Relaxed surfaces of Ho2RuIr3 (P63/mmc)

Miller indices refer to the conventional cell with roughly a = 5.3 Å, c = 8.7 Å. A slab's termination, or an adsorbate's site, needn't be the most stable one. Unless it was free, the lattice is the bulk crystal's, which may come from another functional.

A (10-12) slab (12 Ho, 18 Ir and 6 Ru atoms), relaxed in r2SCAN:
36
Lattice="5.3106 0 0 0 12.5996 0 0 0 24.551" pbc="T T F"
Ho 0 3.254 7.867
Ir 1.333 0.623 8.284
Ir 3.978 0.623 8.284
Ho 2.655 10.43 8.436
Ir 0 6.371 8.865
Ru 0 8.799 9.172
Ru 2.655 2.485 9.301
Ho 2.655 7.114 9.573
Ir 0 11.451 9.59
Ir 1.301 4.534 10.2
Ir 4.009 4.534 10.2
Ho 0 1.756 10.683
Ho 2.655 12.479 10.869
Ir 1.36 9.725 11.155
Ir 3.951 9.725 11.155
Ho 0 6.967 11.619
Ir 2.655 2.876 11.853
Ru 2.655 5.469 12.275
Ru 0 11.769 12.275
Ir 2.655 8.062 12.698
Ho 0 3.971 12.932
Ir 1.36 1.213 13.395
Ir 3.951 1.213 13.395
Ho 2.655 11.059 13.682
Ho 0 9.183 13.868
Ir 1.301 6.404 14.351
Ir 4.009 6.404 14.351
Ho 2.655 3.824 14.978
Ir 0 12.087 14.961
Ru 2.655 8.454 15.25
Ru 0 2.139 15.379
Ir 0 4.567 15.686
Ho 2.655 0.508 16.115
Ir 1.333 10.315 16.267
Ir 3.978 10.315 16.267
Ho 0 7.684 16.684

A (10-12) slab with O added as an adsorbate (12 Ho, 18 Ir, 1 O and 6 Ru atoms), relaxed in r2SCAN with the first 23 atoms held:
37
Lattice="5.3106 0 0 0 12.5996 0 0 0 24.551" pbc="T T F"
Ho 0 3.254 6.617
Ir 1.333 0.623 7.034
Ir 3.978 0.623 7.034
Ho 2.655 10.43 7.186
Ir 0 6.371 7.615
Ru 0 8.799 7.922
Ru 2.655 2.485 8.051
Ho 2.655 7.114 8.323
Ir 0 11.451 8.34
Ir 1.301 4.534 8.95
Ir 4.009 4.534 8.95
Ho 0 1.756 9.433
Ho 2.655 12.479 9.619
Ir 1.36 9.725 9.905
Ir 3.951 9.725 9.905
Ho 0 6.967 10.369
Ir 2.655 2.876 10.603
Ru 2.655 5.469 11.025
Ru 0 11.769 11.025
Ir 2.655 8.062 11.448
Ho 0 3.971 11.682
Ir 1.36 1.213 12.145
Ir 3.951 1.213 12.145
Ho 2.645 11.074 12.459
Ho 5.306 9.177 12.609
Ir 1.311 6.4 13.106
Ir 4.004 6.405 13.083
Ir 5.287 12.061 13.707
Ho 2.667 3.761 13.901
Ru 2.65 8.443 13.996
Ru 5.277 2.143 14.105
Ir 0.054 4.652 14.427
Ho 2.651 0.556 14.942
Ir 1.272 10.267 15.026
Ir 3.922 10.324 15.028
O 3.519 2.402 15.32
Ho 5.295 7.703 15.441

A (10-12) slab with O added as an adsorbate (12 Ho, 18 Ir, 1 O and 6 Ru atoms), relaxed in r2SCAN with the first 23 atoms held:
37
Lattice="5.3106 0 0 0 12.5996 0 0 0 24.551" pbc="T T F"
Ho 0 3.254 6.617
Ir 1.333 0.623 7.034
Ir 3.978 0.623 7.034
Ho 2.655 10.43 7.186
Ir 0 6.371 7.615
Ru 0 8.799 7.922
Ru 2.655 2.485 8.051
Ho 2.655 7.114 8.323
Ir 0 11.451 8.34
Ir 1.301 4.534 8.95
Ir 4.009 4.534 8.95
Ho 0 1.756 9.433
Ho 2.655 12.479 9.619
Ir 1.36 9.725 9.905
Ir 3.951 9.725 9.905
Ho 0 6.967 10.369
Ir 2.655 2.876 10.603
Ru 2.655 5.469 11.025
Ru 0 11.769 11.025
Ir 2.655 8.062 11.448
Ho 0 3.971 11.682
Ir 1.36 1.213 12.145
Ir 3.951 1.213 12.145
Ho 2.655 11.066 12.46
Ho 0 9.174 12.607
Ir 1.305 6.4 13.087
Ir 4.005 6.4 13.087
Ir 0 12.05 13.719
Ho 2.655 3.738 13.956
Ru 2.655 8.432 13.99
Ru 0 2.115 14.08
Ir 0 4.616 14.39
Ho 2.655 0.493 14.96
Ir 1.326 10.264 15.035
Ir 3.985 10.264 15.035
Ho 0 7.686 15.439
O 2.655 2.42 15.55

A (10-12) slab with CO added as an adsorbate (1 C, 12 Ho, 18 Ir, 1 O and 6 Ru atoms), relaxed in r2SCAN with the first 23 atoms held:
38
Lattice="5.3106 0 0 0 12.5996 0 0 0 24.551" pbc="T T F"
Ho 0 3.254 6.617
Ir 1.333 0.623 7.034
Ir 3.978 0.623 7.034
Ho 2.655 10.43 7.186
Ir 0 6.371 7.615
Ru 0 8.799 7.922
Ru 2.655 2.485 8.051
Ho 2.655 7.114 8.323
Ir 0 11.451 8.34
Ir 1.301 4.534 8.95
Ir 4.009 4.534 8.95
Ho 0 1.756 9.433
Ho 2.655 12.479 9.619
Ir 1.36 9.725 9.905
Ir 3.951 9.725 9.905
Ho 0 6.967 10.369
Ir 2.655 2.876 10.603
Ru 2.655 5.469 11.025
Ru 0 11.769 11.025
Ir 2.655 8.062 11.448
Ho 0 3.971 11.682
Ir 1.36 1.213 12.145
Ir 3.951 1.213 12.145
Ho 2.67 11.104 12.48
Ho 5.31 9.207 12.611
Ir 3.962 6.401 13.086
Ir 1.234 6.466 13.098
Ir 0.045 12.088 13.707
Ho 2.453 3.938 13.841
Ru 2.678 8.479 13.993
Ru 0.048 2.067 14.168
Ir 5.111 4.651 14.566
Ho 2.813 0.699 14.954
Ir 4.025 10.316 15.027
Ir 1.39 10.357 15.025
C 4.259 3.03 15.398
Ho 0.044 7.703 15.445
O 3.058 2.807 15.875

A (10-12) slab with CO added as an adsorbate (1 C, 12 Ho, 18 Ir, 1 O and 6 Ru atoms), relaxed in r2SCAN with the first 23 atoms held:
38
Lattice="5.3106 0 0 0 12.5996 0 0 0 24.551" pbc="T T F"
Ho 0 3.254 6.617
Ir 1.333 0.623 7.034
Ir 3.978 0.623 7.034
Ho 2.655 10.43 7.186
Ir 0 6.371 7.615
Ru 0 8.799 7.922
Ru 2.655 2.485 8.051
Ho 2.655 7.114 8.323
Ir 0 11.451 8.34
Ir 1.301 4.534 8.95
Ir 4.009 4.534 8.95
Ho 0 1.756 9.433
Ho 2.655 12.479 9.619
Ir 1.36 9.725 9.905
Ir 3.951 9.725 9.905
Ho 0 6.967 10.369
Ir 2.655 2.876 10.603
Ru 2.655 5.469 11.025
Ru 0 11.769 11.025
Ir 2.655 8.062 11.448
Ho 0 3.971 11.682
Ir 1.36 1.213 12.145
Ir 3.951 1.213 12.145
Ho 2.644 11.06 12.444
Ho 5.308 9.161 12.604
Ir 1.326 6.386 13.104
Ir 4.022 6.394 13.106
Ho 2.69 3.789 13.689
Ir 5.28 12.021 13.652
Ru 2.656 8.431 13.999
Ru 5.252 2.084 14.284
Ir 0.06 4.586 14.418
Ho 2.553 0.466 14.979
Ir 1.32 10.288 15.011
Ir 3.972 10.285 15.01
Ho 0.012 7.664 15.431
C 4.43 1.969 15.887
O 3.651 1.627 16.755
